Relaxed structures from a DFT study of the reaction O-MoF5* + H2O → O-MoF4(OH)* + HF (co-reactant's ligand exchange; following O-H* + MoF6 → O-MoF5* + HF; the grafted Mo is bonded to two O of the surface) on hydroxylated monoclinic HfO2(-111), with 2.3 terminal OH and 2.3 bridging OH per nm²

They can include metastable forms and reference structures, such as a clean host or a free molecule. Learned potentials proposed many of the starting structures, and made any amorphous part.

A slab (F5H13Hf36MoO79), relaxed in r2SCAN+rVV10 with the first 45 atoms held:
134
Lattice="11.8704 0 0 -4.9449 11.0328 0 0 0 27.5" pbc="T T F"
H 5.751 0.775 6.004
H 0.148 4.439 6
H 6.411 8.122 6.001
O 6.536 0.742 6.556
O 0.933 4.409 6.553
O 7.196 8.091 6.554
H 7.313 2.317 6.789
H 1.708 5.995 6.787
H -3.897 9.674 6.787
O 7.827 3.063 7.194
O 2.221 6.74 7.193
O -3.384 10.418 7.194
O 10.59 0.437 7.717
O 4.985 4.115 7.717
O -0.62 7.793 7.717
O 4.18 0.523 7.891
O -1.425 4.201 7.891
O 4.84 7.878 7.891
O 1.743 1.992 8.309
Hf 9.5 2.307 8.263
O 8.008 5.67 8.308
Hf 3.895 5.984 8.263
O 2.403 9.348 8.307
Hf -1.71 9.662 8.263
Hf 6.26 0.164 8.485
O 8.253 0.694 8.528
Hf 3.756 2.563 8.468
Hf 0.655 3.841 8.484
O 2.648 4.372 8.528
Hf -1.849 6.241 8.467
Hf 6.92 7.519 8.484
O -2.957 8.05 8.527
Hf 4.416 9.918 8.467
Hf 0.508 0.409 8.787
Hf 6.774 4.087 8.787
Hf 1.168 7.764 8.787
O 5.817 2.115 9.188
O 0.213 5.793 9.187
O 6.478 9.47 9.187
O -0.555 2.245 9.378
O 5.71 5.923 9.378
O 0.105 9.6 9.378
O 8.502 3.201 9.728
O 2.897 6.879 9.728
O -2.708 10.556 9.728
O 3.709 2.787 10.426
O -1.905 6.458 10.429
O 4.368 10.138 10.433
O 6.615 0.156 10.793
O 1.01 3.818 10.789
O 7.295 7.523 10.804
O 6.476 3.987 10.947
O 0.856 7.665 10.945
O 0.208 0.291 10.954
Hf 5.498 1.984 11.281
Hf -0.111 5.65 11.295
Hf 6.15 9.333 11.285
Hf 5.999 5.977 11.549
O 4.218 0.414 11.562
Hf -0.272 2.283 11.578
O -1.386 4.073 11.565
O 4.873 7.774 11.552
Hf 0.387 9.648 11.593
O 9.625 1.673 11.699
O 4.038 5.361 11.714
Hf 2.897 7.178 11.739
O -1.58 9.03 11.728
Hf -2.68 10.861 11.749
Hf 8.522 3.495 11.753
Hf 8.356 0.12 11.984
Hf 2.749 3.806 11.977
Hf -2.806 7.442 12.007
O 1.782 1.798 12.331
O 2.418 9.164 12.332
O 8.04 5.483 12.362
O 7.228 1.955 12.517
O 1.634 5.636 12.479
O -3.983 9.309 12.563
O 4.521 2.931 12.837
O -1.097 6.545 12.848
O 5.198 10.313 12.855
O -0.25 2.578 13.611
O 6.034 6.37 13.566
O 0.371 10.008 13.636
O 8.863 3.51 13.905
O 3.24 7.221 13.889
O -2.358 10.893 13.921
O 2.415 3.703 14.067
O 3.069 11.026 14.082
O -3.053 7.406 14.152
Hf 1.491 1.7 14.465
Hf 7.74 5.371 14.473
Hf 2.13 9.039 14.458
O 0.837 7.475 14.654
Hf -3.683 9.339 14.688
Hf 7.659 1.979 14.771
Hf 4.495 3.275 14.77
O 6.5 3.832 14.759
Hf 2.025 5.673 14.794
Hf 5.126 10.555 14.81
O 0.037 5.04 14.94
Hf -1.067 6.746 14.892
O 6.277 8.755 14.867
O 0.252 0.088 14.998
O 5.685 1.494 15.02
Hf 4.982 7.144 15.075
Hf -1.283 3.438 15.184
Hf -0.555 11.011 15.192
O 9.68 1.488 15.324
O 4.106 5.228 15.305
O 3.264 1.758 15.504
O 9.48 5.273 15.538
O 3.919 9.01 15.555
O -1.775 9.256 15.785
O 1.147 9.95 16.04
O 0.51 2.635 16.075
O 6.653 6.286 16.113
H 7.189 6.914 16.622
O 2.122 6.168 16.708
F -3.775 8.489 16.692
O 7.748 2.335 16.801
F -0.9 7.231 16.897
H 0.511 2.301 16.975
H 1.319 9.953 16.984
H 6.983 2.707 17.248
H 1.383 6.597 17.152
H 9.075 2.864 17.282
O 10.013 3.299 17.34
F -0.824 10.905 17.258
H 9.87 4.183 17.701
Mo -1.966 9.089 17.681
O -2.968 10.26 18.3
F -2.613 7.687 18.698
F -0.478 9.025 18.765

A slab (F5H13Hf36MoO79), relaxed in r2SCAN+rVV10 with the first 45 atoms held:
134
Lattice="11.8704 0 0 -4.9449 11.0328 0 0 0 27.5" pbc="T T F"
H 5.751 0.775 6.004
H 0.148 4.439 6
H 6.411 8.122 6.001
O 6.536 0.742 6.556
O 0.933 4.409 6.553
O 7.196 8.091 6.554
H 7.313 2.317 6.789
H 1.708 5.995 6.787
H -3.897 9.674 6.787
O 7.827 3.063 7.194
O 2.221 6.74 7.193
O -3.384 10.418 7.194
O 10.59 0.437 7.717
O 4.985 4.115 7.717
O -0.62 7.793 7.717
O 4.18 0.523 7.891
O -1.425 4.201 7.891
O 4.84 7.878 7.891
O 1.743 1.992 8.309
Hf 9.5 2.307 8.263
O 8.008 5.67 8.308
Hf 3.895 5.984 8.263
O 2.403 9.348 8.307
Hf -1.71 9.662 8.263
Hf 6.26 0.164 8.485
O 8.253 0.694 8.528
Hf 3.756 2.563 8.468
Hf 0.655 3.841 8.484
O 2.648 4.372 8.528
Hf -1.849 6.241 8.467
Hf 6.92 7.519 8.484
O -2.957 8.05 8.527
Hf 4.416 9.918 8.467
Hf 0.508 0.409 8.787
Hf 6.774 4.087 8.787
Hf 1.168 7.764 8.787
O 5.817 2.116 9.188
O 0.213 5.793 9.187
O 6.478 9.47 9.187
O -0.556 2.245 9.378
O 5.71 5.923 9.378
O 0.104 9.6 9.378
O 8.502 3.201 9.728
O 2.897 6.879 9.728
O -2.708 10.556 9.728
O 3.709 2.784 10.433
O -1.895 6.473 10.426
O 4.363 10.126 10.429
O 6.615 0.168 10.8
O 1.018 3.819 10.798
O 7.293 7.53 10.805
O 0.856 7.661 10.948
O 0.206 0.293 10.954
O 6.47 3.984 10.954
Hf 5.499 1.986 11.283
Hf -0.109 5.653 11.292
Hf 6.157 9.329 11.276
O 4.214 0.416 11.548
O -1.386 4.076 11.523
Hf -0.286 2.287 11.589
Hf 5.995 5.983 11.579
O 4.874 7.768 11.558
Hf 0.383 9.651 11.592
O 9.615 1.673 11.687
Hf 8.52 3.514 11.731
O 4.032 5.347 11.724
Hf 2.907 7.175 11.745
O -1.575 9.037 11.739
Hf -2.684 10.867 11.757
Hf 8.358 0.118 11.981
Hf 2.747 3.79 11.983
Hf -2.804 7.449 12.003
O 8.046 5.507 12.328
O 2.41 9.155 12.325
O 1.755 1.797 12.354
O 7.229 1.968 12.546
O 1.636 5.633 12.503
O -3.98 9.313 12.564
O -1.092 6.533 12.848
O 5.19 10.293 12.832
O 4.514 2.891 12.861
O -0.289 2.599 13.627
O 6.029 6.331 13.597
O 0.372 10.047 13.64
O 8.889 3.548 13.814
O 3.256 7.216 13.913
O -2.353 10.91 13.923
O 2.386 3.687 14.072
O -3.038 7.417 14.147
O 3.043 11.027 14.06
Hf 7.749 5.384 14.44
Hf 2.127 9.048 14.447
Hf 1.45 1.713 14.482
Hf 7.696 2.023 14.723
O 6.515 3.827 14.734
Hf 2.019 5.65 14.746
O 0.855 7.46 14.654
Hf -3.668 9.344 14.693
Hf 4.513 3.27 14.788
Hf 5.13 10.521 14.778
Hf -1.05 6.729 14.89
O 6.289 8.732 14.886
O 0.247 0.081 14.968
O 0.039 5.018 14.998
O 9.706 1.425 15.185
O 5.756 1.52 15.2
Hf -1.397 3.411 15.212
Hf 4.976 7.171 15.174
Hf -0.543 11.03 15.213
O 4.063 5.188 15.297
O 3.254 1.771 15.507
O 9.496 5.292 15.53
O 3.896 9.037 15.528
O -1.779 9.314 15.799
O 1.127 9.914 16.046
O 6.738 6.245 16.106
O 0.363 2.572 16.157
O 8.568 3.011 16.442
H 7.267 6.878 16.616
F -3.754 8.501 16.702
O 2.082 6.106 16.758
H 0.852 3.022 16.851
H 8.143 3.772 16.853
F -0.868 7.28 16.875
H 1.287 9.895 16.992
H 1.3 6.524 17.139
H 3.421 6.647 17.258
O 4.389 6.998 17.317
F -0.809 10.927 17.283
H 4.906 6.285 17.709
Mo -1.954 9.114 17.695
O -2.954 10.271 18.336
F -2.585 7.696 18.695
F -0.459 9.039 18.772

A slab (F5H11Hf36MoO78), relaxed in r2SCAN+rVV10 with the first 45 atoms held:
131
Lattice="11.8704 0 0 -4.9449 11.0328 0 0 0 27.5" pbc="T T F"
H 5.751 0.775 6.004
H 0.148 4.439 6
H 6.411 8.122 6.001
O 6.536 0.742 6.556
O 0.933 4.409 6.553
O 7.196 8.091 6.554
H 7.313 2.317 6.789
H 1.708 5.995 6.787
H -3.897 9.674 6.787
O 7.827 3.063 7.194
O 2.221 6.74 7.193
O -3.384 10.418 7.194
O 10.59 0.437 7.717
O 4.985 4.115 7.717
O -0.62 7.793 7.717
O 4.18 0.523 7.891
O -1.425 4.201 7.891
O 4.84 7.878 7.891
O 1.743 1.992 8.309
Hf 9.5 2.307 8.263
O 8.008 5.67 8.308
Hf 3.895 5.984 8.263
O 2.403 9.348 8.307
Hf -1.71 9.662 8.263
Hf 6.26 0.164 8.485
O 8.253 0.694 8.528
Hf 3.756 2.563 8.468
Hf 0.655 3.841 8.484
O 2.648 4.372 8.528
Hf -1.849 6.241 8.467
Hf 6.92 7.519 8.484
O -2.957 8.05 8.527
Hf 4.416 9.918 8.467
Hf 0.508 0.409 8.787
Hf 6.774 4.087 8.787
Hf 1.168 7.764 8.787
O 5.817 2.116 9.188
O 0.213 5.793 9.187
O 6.478 9.47 9.187
O -0.556 2.245 9.378
O 5.71 5.923 9.378
O 0.104 9.6 9.378
O 8.502 3.201 9.728
O 2.897 6.879 9.728
O -2.708 10.556 9.728
O 3.707 2.78 10.433
O -1.892 6.473 10.438
O 4.365 10.134 10.427
O 6.612 0.17 10.793
O 1.02 3.838 10.809
O 7.302 7.523 10.812
O 0.204 0.293 10.955
O 6.473 3.987 10.957
O 0.852 7.655 10.95
Hf 5.502 1.981 11.275
Hf -0.11 5.658 11.301
Hf 6.161 9.326 11.273
O -1.39 4.082 11.515
O 4.874 7.77 11.521
O 4.214 0.411 11.555
Hf -0.288 2.294 11.585
Hf 5.988 5.987 11.589
Hf 0.377 9.652 11.59
O 9.619 1.679 11.696
Hf 8.517 3.519 11.74
O 4.025 5.348 11.715
Hf 2.908 7.191 11.729
O -1.58 9.029 11.741
Hf -2.69 10.862 11.763
Hf 8.358 0.12 11.974
Hf 2.751 3.789 11.991
Hf -2.804 7.443 12.025
O 1.746 1.797 12.347
O 2.398 9.173 12.311
O 8.031 5.508 12.363
O 7.229 1.964 12.544
O 1.644 5.645 12.546
O -3.989 9.303 12.569
O 5.188 10.288 12.826
O 4.514 2.877 12.851
O -1.081 6.52 12.88
O -0.279 2.644 13.622
O 6.003 6.357 13.606
O 0.362 10.013 13.647
O 8.891 3.541 13.82
O 3.277 7.265 13.823
O -2.376 10.908 13.909
O 2.376 3.673 14.074
O 3.048 11.023 14.058
O -3.033 7.416 14.173
Hf 2.135 9.055 14.445
Hf 1.454 1.719 14.477
Hf 7.715 5.405 14.47
Hf 7.708 2.019 14.726
O 6.528 3.814 14.747
Hf 2.067 5.682 14.72
O 0.88 7.448 14.713
Hf -3.702 9.331 14.704
Hf 4.529 3.221 14.774
Hf 5.132 10.511 14.772
Hf -1.029 6.709 14.929
O 6.253 8.715 14.899
O 0.242 0.082 15.003
O 0.115 5.03 15.121
O 4.116 5.137 15.15
O 9.717 1.422 15.192
O 5.772 1.489 15.191
Hf -1.389 3.404 15.216
Hf 4.871 7.136 15.193
Hf -0.556 11.011 15.214
O 3.258 1.742 15.495
O 9.5 5.279 15.519
O 3.892 9.066 15.566
O -1.841 9.383 15.823
O 6.624 6.26 16.141
O 1.112 9.888 16.054
O 0.358 2.56 16.171
O 2.946 6.698 16.421
O 8.582 2.997 16.454
H 7.151 6.886 16.663
F -3.793 8.514 16.721
H 0.275 1.915 16.881
H 8.153 3.748 16.88
F -1.022 7.339 16.883
H 2.477 7.4 16.884
H 1.291 9.971 16.993
F -0.793 10.942 17.295
Mo -2.013 9.175 17.716
O -3.011 10.368 18.3
F -2.675 7.805 18.761
F -0.532 9.082 18.809

A slab (F4H12Hf36MoO79), relaxed in r2SCAN+rVV10 with the first 45 atoms held:
132
Lattice="11.8704 0 0 -4.9449 11.0328 0 0 0 27.5" pbc="T T F"
H 5.751 0.775 6.004
H 0.148 4.439 6
H 6.411 8.122 6.001
O 6.536 0.742 6.556
O 0.933 4.409 6.553
O 7.196 8.091 6.554
H 7.313 2.317 6.789
H 1.708 5.995 6.787
H -3.897 9.674 6.787
O 7.827 3.063 7.194
O 2.221 6.74 7.193
O -3.384 10.418 7.194
O 10.59 0.437 7.717
O 4.985 4.115 7.717
O -0.62 7.793 7.717
O 4.18 0.523 7.891
O -1.425 4.201 7.891
O 4.84 7.878 7.891
O 1.743 1.992 8.309
Hf 9.5 2.307 8.263
O 8.008 5.67 8.308
Hf 3.895 5.984 8.263
O 2.403 9.348 8.307
Hf -1.71 9.662 8.263
Hf 6.26 0.164 8.485
O 8.253 0.694 8.528
Hf 3.756 2.563 8.468
Hf 0.655 3.841 8.484
O 2.648 4.372 8.528
Hf -1.849 6.241 8.467
Hf 6.92 7.519 8.484
O -2.957 8.05 8.527
Hf 4.416 9.918 8.467
Hf 0.508 0.409 8.787
Hf 6.774 4.087 8.787
Hf 1.168 7.764 8.787
O 5.817 2.115 9.188
O 0.213 5.793 9.187
O 6.478 9.47 9.187
O -0.555 2.245 9.378
O 5.71 5.923 9.378
O 0.105 9.6 9.378
O 8.502 3.201 9.728
O 2.897 6.879 9.728
O -2.708 10.556 9.728
O 3.713 2.789 10.437
O -1.897 6.473 10.423
O 4.369 10.145 10.431
O 6.622 0.173 10.809
O 1.021 3.812 10.796
O 7.289 7.529 10.786
O 6.465 3.976 10.946
O 0.855 7.665 10.947
O 0.209 0.302 10.956
Hf 5.497 1.989 11.29
Hf -0.104 5.649 11.287
Hf 6.156 9.331 11.275
O 4.215 0.416 11.548
O -1.387 4.079 11.513
Hf 5.991 5.978 11.539
O 4.872 7.765 11.529
Hf -0.278 2.291 11.598
Hf 0.39 9.655 11.594
O 9.627 1.67 11.717
Hf 8.526 3.512 11.731
O 4.04 5.349 11.73
Hf 2.899 7.176 11.749
O -1.57 9.039 11.751
Hf -2.684 10.869 11.755
Hf 8.361 0.111 11.997
Hf 2.75 3.8 11.997
Hf -2.826 7.461 11.98
O 8.024 5.498 12.31
O 2.416 9.158 12.333
O 1.771 1.796 12.37
O 1.631 5.631 12.482
O -3.973 9.325 12.536
O 7.244 1.972 12.56
O -1.106 6.549 12.839
O 5.169 10.235 12.849
O 4.522 2.899 12.871
O -0.264 2.662 13.62
O 6.047 6.396 13.562
O 0.408 10.07 13.63
O 8.907 3.601 13.828
O 3.257 7.217 13.892
O -2.309 10.897 13.964
O 2.42 3.712 14.093
O -3.136 7.386 14.092
O 3.06 11.02 14.09
Hf 7.761 5.402 14.433
Hf 1.466 1.733 14.488
Hf 2.153 9.058 14.467
Hf 7.707 2.03 14.728
O 6.521 3.832 14.716
O 0.875 7.481 14.655
Hf -3.602 9.355 14.698
O 0.241 0.114 14.769
Hf 4.52 3.279 14.805
Hf 2.01 5.667 14.804
Hf -1.056 6.829 14.832
Hf 5.166 10.524 14.788
O 0.014 5.047 14.976
O 6.364 8.748 15.015
Hf 5.007 7.144 15.084
O 9.729 1.443 15.162
O 5.757 1.498 15.181
Hf -1.369 3.457 15.201
Hf -0.537 10.988 15.203
O 4.123 5.233 15.32
O 3.279 1.767 15.511
O -1.597 8.854 15.546
O 3.939 8.983 15.549
O -2.396 5.384 15.591
O 6.668 6.245 16.114
O 1.137 9.947 16.082
O 0.37 2.578 16.155
O 8.578 3.027 16.435
H 7.186 6.769 16.746
H 0.87 3.062 16.821
O 2.067 5.993 16.752
F -3.532 9.64 16.77
H 8.122 3.759 16.864
H -2.66 6.464 17.031
F -0.665 7.009 16.99
H 1.112 9.604 16.983
H 1.296 6.371 17.19
F -1.234 10.686 17.158
O -2.988 7.231 17.56
Mo -1.796 8.702 17.603
F -0.071 8.834 18.328
O -2.495 9.267 18.999

A slab (F4H12Hf36MoO79), relaxed in r2SCAN+rVV10 with the first 45 atoms held:
132
Lattice="11.8704 0 0 -4.9449 11.0328 0 0 0 27.5" pbc="T T F"
H 5.751 0.775 6.004
H 0.148 4.439 6
H 6.411 8.122 6.001
O 6.536 0.742 6.556
O 0.933 4.409 6.553
O 7.196 8.091 6.554
H 7.313 2.317 6.789
H 1.708 5.995 6.787
H -3.897 9.674 6.787
O 7.827 3.063 7.194
O 2.221 6.74 7.193
O -3.384 10.418 7.194
O 10.59 0.437 7.717
O 4.985 4.115 7.717
O -0.62 7.793 7.717
O 4.18 0.523 7.891
O -1.425 4.201 7.891
O 4.84 7.878 7.891
O 1.743 1.992 8.309
Hf 9.5 2.307 8.263
O 8.008 5.67 8.308
Hf 3.895 5.984 8.263
O 2.403 9.348 8.307
Hf -1.71 9.662 8.263
Hf 6.26 0.164 8.485
O 8.253 0.694 8.528
Hf 3.756 2.563 8.468
Hf 0.655 3.841 8.484
O 2.648 4.372 8.528
Hf -1.849 6.241 8.467
Hf 6.92 7.519 8.484
O -2.957 8.05 8.527
Hf 4.416 9.918 8.467
Hf 0.508 0.409 8.787
Hf 6.774 4.087 8.787
Hf 1.168 7.764 8.787
O 5.817 2.115 9.188
O 0.213 5.793 9.187
O 6.478 9.47 9.187
O -0.555 2.245 9.378
O 5.71 5.923 9.378
O 0.105 9.6 9.378
O 8.502 3.201 9.728
O 2.897 6.879 9.728
O -2.708 10.556 9.728
O 3.711 2.786 10.436
O -1.902 6.466 10.426
O 4.364 10.13 10.434
O 6.617 0.165 10.806
O 1.015 3.812 10.796
O 7.293 7.532 10.796
O 6.47 3.979 10.95
O 0.857 7.665 10.944
O 0.208 0.294 10.958
Hf 5.495 1.987 11.291
Hf -0.111 5.653 11.295
Hf 6.155 9.329 11.278
O -1.386 4.077 11.541
Hf 5.998 5.978 11.537
O 4.217 0.419 11.562
Hf -0.284 2.285 11.591
O 4.872 7.768 11.552
Hf 0.386 9.65 11.595
O 9.613 1.668 11.687
Hf 8.522 3.506 11.733
O 4.038 5.349 11.721
Hf 2.897 7.171 11.746
O -1.578 9.045 11.729
Hf -2.684 10.872 11.759
Hf 8.358 0.109 11.995
Hf 2.746 3.797 11.99
Hf -2.8 7.455 12
O 8.04 5.502 12.33
O 2.409 9.15 12.339
O 1.762 1.803 12.363
O 1.63 5.63 12.485
O 7.231 1.958 12.555
O -3.978 9.313 12.564
O -1.078 6.581 12.842
O 5.191 10.285 12.847
O 4.52 2.907 12.872
O -0.294 2.57 13.624
O 6.036 6.359 13.553
O 0.376 10.024 13.644
O 8.883 3.546 13.817
O 3.228 7.201 13.901
O -2.357 10.909 13.926
O 2.403 3.703 14.085
O -3.053 7.404 14.14
O 3.05 11.006 14.087
Hf 7.758 5.383 14.443
Hf 1.446 1.714 14.493
Hf 2.127 9.035 14.473
Hf 7.694 2.017 14.73
O 6.513 3.84 14.728
Hf -3.652 9.343 14.694
Hf 4.511 3.287 14.806
Hf 1.996 5.634 14.805
O 0.865 7.451 14.771
Hf 5.136 10.504 14.797
O -0.019 5.007 14.888
Hf -1.067 6.735 14.898
O 6.306 8.73 14.874
O 0.254 0.079 14.998
Hf 4.997 7.13 15.059
O 9.713 1.415 15.186
O 5.75 1.531 15.181
Hf -1.399 3.408 15.205
Hf -0.541 11.03 15.207
O 4.092 5.239 15.346
O 3.26 1.774 15.496
O 9.474 5.292 15.541
O 3.922 8.968 15.562
O -1.739 9.273 15.768
O 6.666 6.263 16.1
O 1.157 9.958 16.057
O 0.383 2.629 16.156
O 8.559 2.999 16.441
H 7.206 6.891 16.606
H 0.903 3.225 16.712
F -3.724 8.446 16.691
O 1.898 5.66 16.788
H 8.13 3.75 16.864
F -0.952 7.191 16.909
H 1.164 9.777 17.002
H 1.098 5.987 17.211
F -0.826 10.935 17.261
Mo -1.961 9.126 17.681
O -2.975 10.311 18.261
O -0.393 9.063 18.727
F -2.569 7.753 18.776
H -0.265 8.196 19.132

A slab (F4H12Hf36MoO79), relaxed in r2SCAN+rVV10 with the first 45 atoms held:
132
Lattice="11.8704 0 0 -4.9449 11.0328 0 0 0 27.5" pbc="T T F"
H 5.751 0.775 6.004
H 0.148 4.439 6
H 6.411 8.122 6.001
O 6.536 0.742 6.556
O 0.933 4.409 6.553
O 7.196 8.091 6.554
H 7.313 2.317 6.789
H 1.708 5.995 6.787
H -3.897 9.674 6.787
O 7.827 3.063 7.194
O 2.221 6.74 7.193
O -3.384 10.418 7.194
O 10.59 0.437 7.717
O 4.985 4.115 7.717
O -0.62 7.793 7.717
O 4.18 0.523 7.891
O -1.425 4.201 7.891
O 4.84 7.878 7.891
O 1.743 1.992 8.309
Hf 9.5 2.307 8.263
O 8.008 5.67 8.308
Hf 3.895 5.984 8.263
O 2.403 9.348 8.307
Hf -1.71 9.662 8.263
Hf 6.26 0.164 8.485
O 8.253 0.694 8.528
Hf 3.756 2.563 8.468
Hf 0.655 3.841 8.484
O 2.648 4.372 8.528
Hf -1.849 6.241 8.467
Hf 6.92 7.519 8.484
O -2.957 8.05 8.527
Hf 4.416 9.918 8.467
Hf 0.508 0.409 8.787
Hf 6.774 4.087 8.787
Hf 1.168 7.764 8.787
O 5.817 2.115 9.188
O 0.213 5.793 9.187
O 6.478 9.47 9.187
O -0.555 2.245 9.378
O 5.71 5.923 9.378
O 0.105 9.6 9.378
O 8.502 3.201 9.728
O 2.897 6.879 9.728
O -2.708 10.556 9.728
O 3.708 2.779 10.437
O -1.902 6.464 10.425
O 4.363 10.129 10.432
O 6.615 0.167 10.807
O 1.016 3.806 10.798
O 7.291 7.529 10.794
O 6.47 3.978 10.948
O 0.857 7.665 10.944
O 0.21 0.296 10.955
Hf 5.495 1.987 11.291
Hf -0.11 5.651 11.294
Hf 6.154 9.33 11.278
O -1.384 4.077 11.543
Hf 5.997 5.976 11.537
O 4.219 0.417 11.577
Hf -0.283 2.282 11.593
O 4.874 7.768 11.559
Hf 0.388 9.649 11.6
O 9.613 1.672 11.685
Hf 8.523 3.508 11.731
O 4.035 5.348 11.713
Hf 2.896 7.17 11.745
O -1.577 9.042 11.726
Hf -2.683 10.865 11.759
Hf 8.358 0.112 11.993
Hf 2.747 3.797 11.991
Hf -2.806 7.455 11.994
O 8.04 5.501 12.328
O 2.412 9.152 12.337
O 1.766 1.79 12.375
O 1.631 5.63 12.48
O 7.233 1.962 12.557
O -3.975 9.316 12.554
O -1.08 6.583 12.838
O 5.192 10.3 12.838
O 4.526 2.918 12.87
O -0.294 2.568 13.624
O 6.029 6.333 13.554
O 0.375 10.006 13.651
O 8.88 3.555 13.82
O 3.228 7.202 13.899
O -2.353 10.881 13.957
O 2.4 3.701 14.082
O -3.067 7.398 14.131
O 3.051 11.005 14.084
Hf 7.756 5.384 14.443
Hf 1.443 1.71 14.499
Hf 2.129 9.035 14.472
Hf 7.695 2.016 14.731
Hf -3.655 9.335 14.7
Hf 4.51 3.284 14.804
O 6.516 3.835 14.757
Hf 1.991 5.632 14.803
O 0.868 7.451 14.758
O 6.295 8.725 14.811
Hf 5.135 10.505 14.789
O -0.027 5.011 14.868
Hf -1.067 6.753 14.883
O 0.251 0.075 15.003
Hf 4.993 7.13 15.052
O 9.713 1.42 15.179
O 5.745 1.514 15.162
Hf -1.397 3.417 15.2
Hf -0.545 11.016 15.221
O 4.093 5.235 15.34
O 3.26 1.774 15.489
O 9.471 5.311 15.555
O 3.927 8.97 15.564
O -1.697 9.133 15.779
O 6.671 6.287 16.1
O 1.163 9.956 16.064
O 0.384 2.64 16.156
O 8.565 2.999 16.443
H 7.194 6.939 16.594
H 0.903 3.248 16.699
F -3.803 8.564 16.683
O 1.896 5.662 16.78
H 8.12 3.747 16.857
F -0.82 7.064 16.933
H 1.213 9.786 17.009
H 1.12 6.034 17.214
F -0.891 10.93 17.228
Mo -1.909 8.984 17.703
H -2.06 6.732 18.412
O -2.873 10.101 18.455
F -0.291 8.981 18.604
O -2.537 7.531 18.688

A slab (F4H12Hf36MoO79), relaxed in r2SCAN+rVV10 with the first 45 atoms held:
132
Lattice="11.8704 0 0 -4.9449 11.0328 0 0 0 27.5" pbc="T T F"
H 5.751 0.775 6.004
H 0.148 4.439 6
H 6.411 8.122 6.001
O 6.536 0.742 6.556
O 0.933 4.409 6.553
O 7.196 8.091 6.554
H 7.313 2.317 6.789
H 1.708 5.995 6.787
H -3.897 9.674 6.787
O 7.827 3.063 7.194
O 2.221 6.74 7.193
O -3.384 10.418 7.194
O 10.59 0.437 7.717
O 4.985 4.115 7.717
O -0.62 7.793 7.717
O 4.18 0.523 7.891
O -1.425 4.201 7.891
O 4.84 7.878 7.891
O 1.743 1.992 8.309
Hf 9.5 2.307 8.263
O 8.008 5.67 8.308
Hf 3.895 5.984 8.263
O 2.403 9.348 8.307
Hf -1.71 9.662 8.263
Hf 6.26 0.164 8.485
O 8.253 0.694 8.528
Hf 3.756 2.563 8.468
Hf 0.655 3.841 8.484
O 2.648 4.372 8.528
Hf -1.849 6.241 8.467
Hf 6.92 7.519 8.484
O -2.957 8.05 8.527
Hf 4.416 9.918 8.467
Hf 0.508 0.409 8.787
Hf 6.774 4.087 8.787
Hf 1.168 7.764 8.787
O 5.817 2.116 9.188
O 0.213 5.793 9.187
O 6.478 9.47 9.187
O -0.556 2.245 9.378
O 5.71 5.923 9.378
O 0.104 9.6 9.378
O 8.502 3.201 9.728
O 2.897 6.879 9.728
O -2.708 10.556 9.728
O 3.71 2.793 10.434
O -1.887 6.48 10.438
O 4.376 10.154 10.419
O 6.616 0.178 10.787
O 1.025 3.844 10.811
O 7.301 7.526 10.803
O 0.204 0.298 10.961
O 6.467 3.987 10.953
O 0.85 7.653 10.951
Hf 5.499 1.986 11.276
Hf -0.113 5.662 11.305
Hf 6.168 9.328 11.271
O 4.21 0.413 11.53
O -1.394 4.087 11.491
O 4.872 7.764 11.482
Hf -0.279 2.304 11.594
Hf 5.984 5.99 11.584
Hf 0.379 9.657 11.57
O 9.636 1.678 11.735
Hf 8.518 3.527 11.737
O 4.03 5.346 11.73
Hf 2.913 7.189 11.729
O -1.571 9.031 11.752
Hf -2.693 10.862 11.769
Hf 8.358 0.123 11.962
Hf 2.752 3.79 12
Hf -2.822 7.458 12.012
O 8.016 5.507 12.344
O 2.406 9.176 12.286
O 1.757 1.801 12.351
O 7.236 1.976 12.539
O 1.64 5.643 12.555
O -3.981 9.309 12.565
O 5.133 10.198 12.819
O 4.511 2.865 12.86
O -1.09 6.523 12.898
O -0.237 2.764 13.613
O 6.015 6.424 13.607
O 0.411 10.078 13.613
O 8.909 3.579 13.819
O 3.3 7.269 13.815
O -2.308 10.906 13.922
O 8.01 0.015 14.05
O 2.396 3.681 14.092
O -3.111 7.415 14.116
Hf 2.172 9.069 14.409
Hf 1.481 1.725 14.473
Hf 7.728 5.428 14.457
O 0.198 0.127 14.599
Hf 7.724 2.04 14.715
O 6.529 3.82 14.707
Hf 2.056 5.701 14.728
O 0.892 7.49 14.66
Hf -3.656 9.353 14.745
Hf 5.152 10.544 14.742
Hf 4.539 3.223 14.784
Hf -1.06 6.849 14.908
O 6.323 8.776 15.126
O 5.793 1.47 15.217
O 9.733 1.452 15.193
Hf -1.356 3.47 15.192
O 0.129 5.113 15.221
O 4.119 5.146 15.181
Hf 4.884 7.147 15.202
Hf -0.536 10.965 15.176
O 3.3 1.715 15.514
O -2.351 5.357 15.506
O -1.538 8.992 15.517
O 3.907 9.073 15.537
O 6.608 6.215 16.146
O 1.171 9.893 16.06
O 0.358 2.521 16.153
O 8.586 3.049 16.44
O 2.931 6.738 16.421
F -3.243 10.439 16.54
H 7.158 6.829 16.656
H 8.138 3.799 16.847
H 2.477 7.485 16.824
F -3.412 8.054 16.751
H 0.259 1.879 16.863
H 1.59 10.236 16.851
O -0.878 7.397 17.091
O -0.917 10.542 17.395
Mo -1.848 9.103 17.52
H -0.565 6.937 17.878
F -3.168 9.466 18.765
F -0.983 8.584 19.107
